Relaxed point defects in SrAg3Ru4O12 (C2/m)

Each is one defect in a periodic cell, named by the atoms that it adds and removes. Nearby atoms may have rearranged, and its site needn't be the most stable one. Unless it was free, the lattice is the bulk crystal's, which may come from another functional.

One O vacancy (Ag12O47Ru16Sr4), relaxed in r2SCAN:
79
Lattice="-5.2477 -9.0733 0.0003 -5.2477 9.0733 0.0003 -8.7464 0 -11.4691" pbc="T T T"
Sr -16.611 -4.494 -11.456
Sr -19.207 0.002 -11.46
Sr -16.613 4.5 -11.456
O -13.402 -4.522 -9.928
O -10.386 -2.813 -9.919
O -15.604 -2.737 -9.921
O -13.001 -1.7 -9.92
O -16.041 0.003 -9.92
O -10.737 0.002 -9.914
O -13.002 1.704 -9.92
O -15.604 2.744 -9.921
O -10.387 2.817 -9.919
O -13.401 4.527 -9.928
O -13.05 -7.409 -9.802
O -13.05 7.416 -9.799
Ru -14.039 -2.988 -8.899
Ru -8.755 -3.036 -8.876
Ru -11.38 -1.516 -8.898
Ru -11.38 1.52 -8.899
Ru -14.038 2.993 -8.9
Ru -8.755 3.041 -8.877
Ru -11.406 -7.668 -8.794
Ru -11.407 7.675 -8.792
O -12.395 -6.211 -7.817
O -9.409 -4.566 -7.805
O -12.366 -2.826 -7.822
O -14.963 -1.662 -7.784
O -9.759 -1.715 -7.797
O -12.005 0.002 -7.803
O -14.963 1.668 -7.784
O -9.759 1.719 -7.797
O -12.366 2.83 -7.822
O -9.41 4.57 -7.805
O -12.395 6.214 -7.816
Ag -6.968 0.001 -6.254
Ag -6.991 -2.952 -5.752
Ag -6.99 2.954 -5.753
Ag -9.606 -7.542 -5.719
Ag -9.639 -4.536 -5.736
Ag -12.248 -3.005 -5.741
Ag -9.618 -1.512 -5.745
Ag -12.242 0.003 -5.733
Ag -9.617 1.515 -5.745
Ag -12.246 3.01 -5.741
Ag -9.638 4.54 -5.736
Ag -9.607 7.548 -5.718
O -7.29 0.001 -3.813
O -6.876 -6.239 -3.658
O -9.847 -4.511 -3.664
O -6.876 -2.834 -3.686
O -9.513 -1.701 -3.688
O -4.235 -1.692 -3.654
O -12.48 0.003 -3.666
O -9.512 1.705 -3.688
O -4.233 1.699 -3.655
O -6.875 2.837 -3.687
O -9.845 4.516 -3.664
O -6.878 6.245 -3.658
Ru -7.864 -7.556 -2.563
Ru -10.485 -3.014 -2.575
Ru -5.238 -3.026 -2.602
Ru -7.855 -1.488 -2.65
Ru -7.853 1.491 -2.65
Ru -10.484 3.019 -2.576
Ru -5.238 3.031 -2.604
Ru -7.865 7.563 -2.563
O -6.229 -7.359 -1.553
O -8.849 -2.78 -1.573
O -6.265 -1.702 -1.602
O -8.496 0.001 -1.608
O -6.264 1.705 -1.603
O -8.847 2.784 -1.573
O -6.23 7.364 -1.553
O -5.846 -4.559 -1.549
O -3.609 -2.791 -1.544
O -3.243 0.003 -1.532
O -3.608 2.798 -1.545
O -5.848 4.564 -1.549
Sr -5.297 0.001 -0.011
